Relaxed surfaces of Ba3O8 (Pmmm)

Miller indices refer to the conventional cell with roughly a = 3.8 Å, b = 3.8 Å, c = 13.0 Å. A slab's termination, or an adsorbate's site, needn't be the most stable one. Unless it was free, the lattice is the bulk crystal's, which may come from another functional.

A (001) slab (6 Ba and 16 O atoms), relaxed in r2SCAN with the first 10 atoms held:
22
Lattice="3.7679 0 0 0 7.6016 0 0 0 26.4692" pbc="T T F"
O 1.884 1.9 11.323
O 1.884 5.701 11.323
Ba 0 0 12.063
Ba 0 3.801 12.063
O 1.884 1.9 12.803
O 1.884 5.701 12.803
O 0 0 14.745
O 0 3.801 14.745
Ba 1.884 1.9 15.492
Ba 1.884 5.701 15.492
O 0 0 7.881
O 0 3.801 7.882
Ba 1.884 1.9 8.651
Ba 1.884 5.701 8.651
O 0 0 9.372
O 0 3.801 9.372
O 0 0 16.228
O 0 3.801 16.228
O 1.884 0.603 18.6
O 1.884 3.198 18.6
O 1.884 4.404 18.6
O 1.884 6.999 18.6

A (111) slab (24 Ba and 64 O atoms), relaxed in r2SCAN:
88
Lattice="10.7038 0 0 2.6527 13.2846 0 0 0 25.3401" pbc="T T F"
O 3.81 6.601 7.571
O 9.16 6.602 7.569
O 5.376 8.907 7.921
O 10.728 8.907 7.921
Ba 2.738 9.682 8.047
Ba 8.09 9.682 8.047
O 5.431 10.336 8.239
O 10.783 10.336 8.239
O 4.608 6.266 8.431
O 9.958 6.265 8.428
O 2.727 12.201 8.583
O 8.079 12.201 8.583
Ba 5.4 12.896 8.818
Ba 10.751 12.896 8.818
O 0.079 0.342 8.961
O 5.431 0.343 8.961
O 2.77 2.142 9.493
O 8.122 2.142 9.493
Ba 5.412 2.876 9.618
Ba 10.764 2.876 9.618
O 2.702 3.55 9.85
O 8.054 3.55 9.85
O 2.729 8.247 10.312
O 8.081 8.247 10.312
O 6.454 5.733 10.605
O 11.804 5.734 10.602
Ba 5.408 8.882 10.582
Ba 10.76 8.882 10.582
O 2.74 9.685 10.688
O 8.092 9.685 10.688
O 5.395 11.549 11.179
O 10.747 11.549 11.179
Ba 2.718 12.274 11.37
Ba 8.069 12.274 11.37
O 1.915 5.521 11.495
O 7.267 5.519 11.498
O 5.396 12.985 11.548
O 10.748 12.985 11.548
O 5.414 1.591 11.956
O 10.766 1.591 11.956
Ba 2.729 2.342 12.241
Ba 8.081 2.342 12.241
O 5.402 3.037 12.301
O 10.754 3.037 12.301
O 5.395 7.553 13.04
O 10.747 7.553 13.04
Ba 2.716 8.248 13.099
Ba 8.068 8.248 13.099
O 5.383 8.999 13.384
O 10.735 8.999 13.384
O 3.53 5.07 13.842
O 8.882 5.069 13.845
O 2.702 10.889 13.792
O 8.054 10.89 13.792
Ba 5.38 11.6 13.971
Ba 10.732 11.6 13.971
O 2.703 12.325 14.161
O 8.055 12.325 14.161
O 2.705 0.905 14.652
O 8.057 0.905 14.652
O 4.343 4.857 14.735
O 9.696 4.856 14.738
Ba 5.389 1.708 14.758
Ba 10.741 1.707 14.759
O 2.716 2.342 15.029
O 8.068 2.342 15.028
O 2.743 7.04 15.49
O 8.095 7.04 15.49
Ba 5.385 7.714 15.722
Ba 10.737 7.714 15.722
O 2.675 8.448 15.847
O 8.027 8.448 15.847
O 5.366 10.247 16.379
O 10.718 10.247 16.379
Ba 2.698 10.978 16.522
Ba 8.05 10.978 16.522
O 5.37 11.674 16.757
O 10.722 11.674 16.757
O 6.188 4.324 16.909
O 11.543 4.325 16.912
O 5.366 0.253 17.101
O 10.718 0.253 17.101
Ba 2.707 0.908 17.293
Ba 8.059 0.908 17.293
O 5.42 1.682 17.419
O 10.772 1.682 17.419
O 1.637 3.987 17.772
O 6.987 3.989 17.769

A (112) slab (30 Ba and 80 O atoms), relaxed in r2SCAN with the first 42 atoms held:
110
Lattice="10.7038 0 0 5.3054 14.0699 0 0 0 28.9139" pbc="T T F"
O 5.422 9.665 12.288
O 10.774 9.665 12.288
O 3.689 1.599 12.849
O 9.041 1.599 12.849
O 5.445 4.113 12.897
O 10.797 4.113 12.897
O 8.098 11.461 13.026
O 13.45 11.461 13.026
Ba 2.769 4.792 13.177
Ba 8.121 4.792 13.177
Ba 5.422 12.152 13.311
Ba 10.774 12.152 13.311
O 5.445 5.483 13.461
O 10.797 5.483 13.461
O 4.549 1.275 13.638
O 9.9 1.275 13.638
O 8.098 12.831 13.59
O 13.45 12.831 13.59
O 2.769 7.279 14.199
O 8.121 7.279 14.199
Ba 5.445 7.963 14.481
Ba 10.797 7.963 14.481
O 8.121 8.647 14.762
O 13.473 8.647 14.762
O 1.036 0.581 15.324
O 6.388 0.581 15.324
O 2.792 3.095 15.372
O 8.144 3.095 15.372
O 5.445 10.443 15.501
O 10.797 10.443 15.501
Ba 5.468 3.774 15.651
Ba 10.82 3.774 15.651
Ba 8.121 11.135 15.785
Ba 13.473 11.135 15.785
O 2.792 4.465 15.936
O 8.144 4.465 15.936
O 1.896 0.257 16.112
O 7.248 0.257 16.112
O 5.445 11.813 16.064
O 10.797 11.813 16.064
O 5.468 6.261 16.674
O 10.82 6.261 16.674
O 3.687 4.152 7.215
O 9.04 4.153 7.213
O 4.349 3.709 8.141
O 9.701 3.708 8.139
O 5.395 6.24 8.067
O 10.747 6.239 8.067
Ba 2.764 6.941 8.344
Ba 8.116 6.941 8.344
O 5.464 7.589 8.628
O 10.816 7.589 8.628
O 8.113 9.361 9.262
O 13.465 9.361 9.262
Ba 5.431 10.019 9.572
Ba 10.783 10.019 9.572
O 8.109 10.711 9.853
O 13.46 10.711 9.853
O 5.975 2.609 10.408
O 11.324 2.607 10.41
O 2.746 5.154 10.382
O 8.098 5.154 10.382
O 5.433 12.419 10.614
O 10.785 12.419 10.614
Ba 5.431 5.781 10.712
Ba 10.783 5.781 10.712
Ba 8.095 13.094 10.878
Ba 13.447 13.094 10.878
O 1.564 2.139 11.013
O 6.917 2.137 11.01
O 2.757 6.519 10.974
O 8.109 6.519 10.974
O 5.402 13.76 11.204
O 10.753 13.76 11.204
O 5.428 8.309 11.697
O 10.78 8.309 11.697
Ba 8.106 8.986 12.006
Ba 13.458 8.986 12.006
Ba 2.783 6.945 16.951
Ba 8.135 6.945 16.951
O 5.459 7.62 17.257
O 10.811 7.62 17.257
O 5.496 2.175 17.766
O 10.848 2.175 17.765
O 8.124 9.411 17.996
O 13.476 9.411 17.996
Ba 2.802 2.847 18.085
Ba 8.153 2.847 18.085
O 9.365 13.811 18.066
O 14.72 13.811 18.072
Ba 5.45 10.133 18.261
Ba 10.802 10.133 18.261
O 5.463 3.517 18.354
O 10.815 3.516 18.355
O 8.131 10.782 18.578
O 13.483 10.782 18.578
O 10.301 13.27 18.622
O 15.655 13.268 18.627
O 2.786 5.223 19.109
O 8.138 5.223 19.109
Ba 5.463 5.938 19.394
Ba 10.815 5.938 19.394
O 2.787 6.569 19.708
O 8.139 6.569 19.708
O 5.456 8.357 20.339
O 10.808 8.357 20.339
Ba 8.131 8.976 20.606
Ba 13.483 8.976 20.606
O 5.457 9.743 20.878
O 10.809 9.743 20.878

A (001) slab (6 Ba and 16 O atoms), relaxed in r2SCAN:
22
Lattice="3.7679 0 0 0 7.6016 0 0 0 28.8123" pbc="T T F"
O 1.884 3.196 7.899
O 1.884 4.405 7.899
O 0 0 10.228
O 0 3.801 10.241
Ba 1.884 1.894 10.987
Ba 1.884 5.707 10.987
O 0 0 11.718
O 0 3.801 11.723
O 1.884 1.9 13.666
O 1.884 5.702 13.666
Ba 0 0 14.404
Ba 0 3.801 14.409
O 1.884 1.901 15.146
O 1.884 5.7 15.146
O 0 0 17.089
O 0 3.801 17.094
Ba 1.884 1.907 17.825
Ba 1.884 5.695 17.825
O 0 0 18.571
O 0 3.801 18.584
O 1.884 0.604 20.914
O 1.884 6.997 20.914

A (110) slab (24 Ba and 64 O atoms), relaxed in r2SCAN with the first 24 atoms held:
88
Lattice="10.7038 0 0 0 13.0123 0 0 0 25.5917" pbc="T T F"
O 4.502 6.506 11.428
O 9.854 6.506 11.428
Ba 2.746 0 12.34
Ba 8.098 0 12.34
O 0.07 0.74 12.34
O 5.422 0.74 12.34
O 2.746 2.682 12.34
O 8.098 2.682 12.34
Ba 0.07 3.429 12.34
Ba 5.422 3.429 12.34
O 2.746 4.163 12.34
O 8.098 4.163 12.34
O 2.746 8.849 12.34
O 8.098 8.849 12.34
Ba 0.07 9.583 12.34
Ba 5.422 9.583 12.34
O 2.746 10.33 12.34
O 8.098 10.33 12.34
O 0.07 12.272 12.34
O 5.422 12.272 12.34
O 0.99 6.506 13.252
O 6.341 6.506 13.252
O 1.849 6.506 14.104
O 7.201 6.506 14.104
O 0.443 6.506 8.157
O 5.794 6.506 8.158
O 1.51 6.506 8.74
O 6.86 6.506 8.742
Ba 0.068 0 9.706
Ba 5.42 0 9.706
O 2.745 0.738 9.676
O 8.097 0.738 9.676
Ba 2.744 3.344 9.747
Ba 8.096 3.344 9.748
Ba 2.744 9.669 9.747
Ba 8.096 9.669 9.748
O 2.745 12.274 9.676
O 8.097 12.274 9.676
O 0.073 2.614 9.754
O 5.425 2.614 9.754
O 0.061 4.084 9.774
O 5.413 4.083 9.774
O 0.061 8.929 9.774
O 5.413 8.929 9.774
O 0.073 10.398 9.754
O 5.425 10.398 9.754
O 3.68 6.506 10.53
O 9.031 6.506 10.531
Ba 0.068 0 15.034
Ba 5.42 0 15.034
O 2.745 0.741 15.028
O 8.097 0.741 15.028
Ba 2.747 3.462 15.017
Ba 8.099 3.462 15.018
Ba 2.747 9.55 15.017
Ba 8.099 9.55 15.018
O 2.745 12.272 15.028
O 8.097 12.272 15.028
O 0.066 2.675 15.063
O 5.418 2.675 15.063
O 0.078 4.16 15.065
O 5.43 4.16 15.064
O 0.078 8.852 15.065
O 5.43 8.852 15.064
O 0.066 10.338 15.063
O 5.418 10.338 15.063
O 9.03 6.506 16.45
O 3.678 6.506 16.453
O 4.466 6.506 17.391
O 9.82 6.506 17.386
O 2.714 2.612 17.616
O 8.066 2.612 17.616
Ba 0.055 3.329 17.632
Ba 5.407 3.328 17.632
O 2.763 4.081 17.607
O 8.114 4.081 17.607
O 2.763 8.931 17.607
O 8.114 8.931 17.607
Ba 0.055 9.684 17.632
Ba 5.407 9.684 17.632
O 2.714 10.4 17.616
O 8.066 10.4 17.616
Ba 2.736 0 17.659
Ba 8.088 0 17.659
O 0.054 0.738 17.699
O 5.406 0.738 17.699
O 0.054 12.275 17.699
O 5.406 12.275 17.699

A (113) slab (30 Ba and 80 O atoms), relaxed in r2SCAN with the first 50 atoms held:
110
Lattice="10.7038 0 0 -2.7458 15.2893 0 0 0 29.281" pbc="T T F"
O 0 14.618 12.272
O 5.352 14.618 12.272
Ba 2.699 9.67 12.363
Ba 8.051 9.67 12.363
O 0.047 4.722 12.455
O 5.398 4.722 12.455
O 4.502 1.801 12.726
O 9.854 1.801 12.726
Ba 2.723 5.346 12.84
Ba 8.074 5.346 12.84
O 0.023 10.299 12.752
O 5.375 10.299 12.752
O 0.047 5.982 13.232
O 5.398 5.982 13.232
O 2.699 11.952 13.771
O 8.051 11.952 13.771
Ba 0.023 12.588 14.164
Ba 5.375 12.588 14.164
O 0.99 0.844 14.278
O 6.341 0.844 14.278
O 2.723 7.635 14.252
O 8.074 7.635 14.252
O 2.699 13.213 14.549
O 8.051 13.213 14.549
Ba 0.047 8.265 14.64
Ba 5.398 8.265 14.64
O 2.746 3.317 14.732
O 8.098 3.317 14.732
O 1.849 0.396 15.003
O 7.201 0.396 15.003
O 2.723 8.894 15.029
O 8.074 8.894 15.029
Ba 0.07 3.941 15.117
Ba 5.422 3.941 15.117
O 2.746 4.577 15.51
O 8.098 4.577 15.51
O 0.047 10.547 16.049
O 5.398 10.547 16.049
Ba 2.723 11.183 16.441
Ba 8.074 11.183 16.441
O 0.07 6.23 16.529
O 5.422 6.23 16.529
O 0.943 14.728 16.555
O 6.295 14.728 16.555
O 0.047 11.808 16.826
O 5.398 11.808 16.826
Ba 2.746 6.86 16.918
Ba 8.098 6.86 16.918
O 0.093 1.912 17.009
O 5.445 1.912 17.009
O 0.028 7.575 8.046
O 5.38 7.576 8.046
Ba 2.704 8.287 8.438
Ba 8.056 8.287 8.438
O 0.028 8.848 8.813
O 5.379 8.848 8.813
O 2.698 10.514 9.712
O 8.05 10.514 9.712
O 0.365 3.693 9.753
O 5.728 3.695 9.753
O 2.704 6.152 10.137
O 8.055 6.152 10.137
Ba 0.022 11.1 10.129
Ba 5.373 11.1 10.129
O 1.202 3.015 10.307
O 6.577 3.041 10.318
O 2.696 11.731 10.547
O 8.048 11.73 10.547
Ba 0.032 6.756 10.557
Ba 5.384 6.757 10.557
O 2.708 7.406 10.941
O 8.061 7.406 10.941
O 0.014 13.339 11.549
O 5.366 13.339 11.549
O 0.025 9.061 11.948
O 5.377 9.061 11.948
Ba 2.693 13.957 11.931
Ba 8.045 13.957 11.93
O 3.545 2.149 12.058
O 8.899 2.151 12.056
O 1.898 14.378 17.225
O 7.252 14.38 17.223
O 0.068 7.468 17.333
O 5.42 7.468 17.333
Ba 2.752 2.572 17.351
Ba 8.104 2.572 17.35
O 0.079 3.191 17.732
O 5.43 3.191 17.732
O 2.736 9.123 18.34
O 8.088 9.123 18.34
O 2.749 4.799 18.734
O 8.101 4.799 18.734
Ba 0.061 9.773 18.724
Ba 5.413 9.773 18.724
O -1.109 13.514 18.974
O 4.22 13.488 18.963
O 2.742 10.377 19.144
O 8.093 10.377 19.144
Ba 0.072 5.429 19.152
Ba 5.424 5.429 19.152
O -0.272 12.836 19.528
O 5.069 12.834 19.528
O 2.747 6.015 19.569
O 8.099 6.015 19.569
O 0.066 7.681 20.468
O 5.418 7.681 20.468
Ba 2.74 8.242 20.843
Ba 8.093 8.242 20.843
O 0.065 8.954 21.235
O 5.417 8.954 21.235

A (110) slab (24 Ba and 64 O atoms), relaxed in r2SCAN with the first 44 atoms held:
88
Lattice="10.7038 0 0 0 13.0123 0 0 0 27.3558" pbc="T T F"
O 4.502 6.506 11.428
O 9.854 6.506 11.428
Ba 2.746 0 12.34
Ba 8.098 0 12.34
O 0.07 0.74 12.34
O 5.422 0.74 12.34
O 2.746 2.682 12.34
O 8.098 2.682 12.34
Ba 0.07 3.429 12.34
Ba 5.422 3.429 12.34
O 2.746 4.163 12.34
O 8.098 4.163 12.34
O 2.746 8.849 12.34
O 8.098 8.849 12.34
Ba 0.07 9.583 12.34
Ba 5.422 9.583 12.34
O 2.746 10.33 12.34
O 8.098 10.33 12.34
O 0.07 12.272 12.34
O 5.422 12.272 12.34
O 0.99 6.506 13.252
O 6.341 6.506 13.252
O 1.849 6.506 14.104
O 7.201 6.506 14.104
Ba 0.093 0 15.016
Ba 5.445 0 15.016
O 2.769 0.74 15.016
O 8.121 0.74 15.016
O 0.093 2.682 15.016
O 5.445 2.682 15.016
Ba 2.769 3.429 15.016
Ba 8.121 3.429 15.016
O 0.093 4.163 15.016
O 5.445 4.163 15.016
O 0.093 8.849 15.016
O 5.445 8.849 15.016
Ba 2.769 9.583 15.016
Ba 8.121 9.583 15.016
O 0.093 10.33 15.016
O 5.445 10.33 15.016
O 2.769 12.272 15.016
O 8.121 12.272 15.016
O 3.689 6.506 15.928
O 9.041 6.506 15.928
O 0.435 6.506 8.171
O 1.505 6.506 8.75
Ba 0.078 0 9.703
Ba 5.419 0 9.703
O 2.75 0.738 9.68
O 8.104 0.737 9.678
O 0.078 2.61 9.747
O 5.438 2.616 9.731
Ba 2.76 3.347 9.748
Ba 2.76 9.666 9.748
O 0.078 10.403 9.747
O 5.438 10.396 9.731
O 2.75 12.274 9.68
O 8.104 12.275 9.678
Ba 8.091 3.32 9.756
O 0.064 4.077 9.763
O 5.416 4.093 9.789
O 0.064 8.935 9.763
O 5.416 8.919 9.789
Ba 8.091 9.692 9.756
O 3.711 6.506 10.504
O 9.026 6.506 10.533
O 9.869 6.506 16.822
O 4.481 6.506 16.852
O 2.753 2.616 17.624
O 8.113 2.609 17.608
Ba 0.1 3.32 17.6
Ba 5.43 3.347 17.608
O 2.775 4.093 17.567
O 8.127 4.077 17.593
O 2.775 8.919 17.567
O 8.127 8.935 17.593
Ba 0.1 9.692 17.6
Ba 5.43 9.666 17.608
O 2.753 10.396 17.624
O 8.113 10.403 17.608
Ba 2.771 0 17.653
Ba 8.113 0 17.653
O 0.087 0.737 17.677
O 5.441 0.738 17.676
O 0.087 12.275 17.677
O 5.441 12.274 17.676
O 6.689 6.506 18.602
O 7.758 6.506 19.182
